Relaxed structures from a DFT study of gaseous GaMe3(C2H4); name: (ethylene)trimethylgallium

They can include metastable forms and fragments. An ion may have rearranged or come apart. Learned potentials proposed many of the starting structures.

The neutral form of GaMe3(C2H4) (5 C, 1 Ga and 13 H atoms, singlet), relaxed in ωB97X-D3(BJ):
19
pbc="F F F"
Ga 0.382 -0.33 -0.439
C -0.932 -0.363 -1.923
H -1.862 -0.884 -1.644
H -0.497 -0.914 -2.775
H -1.192 0.644 -2.285
C 1.818 1.035 -0.441
H 2.633 0.711 -1.111
H 2.263 1.179 0.557
H 1.469 2.013 -0.81
C 0.616 -1.98 0.634
H 1.142 -1.802 1.585
H -0.344 -2.474 0.854
H 1.223 -2.699 0.056
C -0.821 0.648 1.791
C -1.417 1.3 0.785
H -1.268 -0.242 2.241
H 0.132 0.989 2.208
H -2.374 0.968 0.374
H -0.973 2.198 0.343

The cation of GaMe3(C2H4) (5 C, 1 Ga and 13 H atoms, charge +1, doublet), relaxed in ωB97X-D3(BJ):
19
pbc="F F F"
Ga -0.361 0.317 -0.398
C -1.495 -1.398 0.822
H -0.931 -2.273 0.484
H -1.343 -1.034 1.843
H -2.469 -1.21 0.356
C -1.008 1.843 0.6
H -0.558 2.76 0.186
H -2.102 1.926 0.513
H -0.741 1.771 1.664
C -0.184 -0.613 -2.086
H 0.357 0.034 -2.796
H 0.376 -1.551 -1.97
H -1.173 -0.839 -2.511
C 2.131 0.544 0.141
C 1.704 -0.451 0.941
H 2.545 0.338 -0.853
H 2.132 1.587 0.479
H 1.352 -0.25 1.959
H 1.769 -1.5 0.628

The anion of GaMe3(C2H4) (5 C, 1 Ga and 13 H atoms, charge -1, doublet), relaxed in ωB97X-D3(BJ):
19
pbc="F F F"
Ga 0.311 -0.068 -0.206
C -0.772 -0.036 -1.923
H -1.782 -0.457 -1.767
H -0.284 -0.627 -2.721
H -0.896 0.995 -2.304
C 2.163 0.728 -0.5
H 2.743 0.14 -1.237
H 2.749 0.751 0.438
H 2.103 1.765 -0.879
C 0.443 -1.945 0.556
H 0.982 -1.953 1.522
H -0.559 -2.379 0.73
H 0.985 -2.624 -0.13
C -1.994 0.654 1.482
C -0.648 1.15 1.204
H -2.8 0.833 0.76
H -2.128 -0.221 2.131
H -0.635 2.16 0.755
H 0.018 1.135 2.086

The neutral form of GaMe2(C2H4) (4 C, 1 Ga and 10 H atoms, doublet), relaxed in ωB97X-D3(BJ):
15
pbc="F F F"
Ga -0.299 0.142 0.029
C -1.827 -0.98 -0.489
H -1.495 -1.971 -0.836
H -2.406 -0.512 -1.302
H -2.515 -1.129 0.358
C -0.31 1.981 0.722
H -0.777 2.674 0.003
H 0.712 2.338 0.922
H -0.884 2.048 1.66
C 1.554 -0.455 -0.838
C 1.467 -0.961 0.508
H 1.374 -1.13 -1.681
H 2.173 0.424 -1.045
H 2.015 -0.458 1.312
H 1.217 -2.013 0.676

The cation of GaMe2(C2H4) (4 C, 1 Ga and 10 H atoms, charge +1, singlet), relaxed in ωB97X-D3(BJ):
15
pbc="F F F"
Ga -0.592 -0.257 -0.368
C -1.867 1.162 -0.15
H -2.862 0.846 -0.493
H -1.552 2.038 -0.74
H -1.927 1.462 0.908
C 0.019 -1.964 -0.999
H -0.695 -2.391 -1.717
H 1.002 -1.862 -1.484
H 0.124 -2.659 -0.15
C 1.49 1.037 0.357
C 1.256 0.155 1.35
H 2.16 0.79 -0.477
H 1.076 2.051 0.385
H 0.642 0.426 2.219
H 1.727 -0.835 1.358

The anion of GaMe2(C2H4) (4 C, 1 Ga and 10 H atoms, charge -1, singlet), relaxed in ωB97X-D3(BJ):
15
pbc="F F F"
Ga -0.173 0.086 0.023
C -1.87 -0.686 -0.742
H -1.657 -1.634 -1.268
H -2.343 0.001 -1.468
H -2.616 -0.9 0.046
C -0.388 1.828 1.014
H -0.794 2.624 0.364
H 0.589 2.174 1.397
H -1.07 1.726 1.878
C 1.346 -1.135 0.491
C 1.582 -0.346 -0.843
H 2.049 -0.885 1.302
H 1.278 -2.23 0.375
H 1.632 -0.976 -1.746
H 2.436 0.351 -0.823
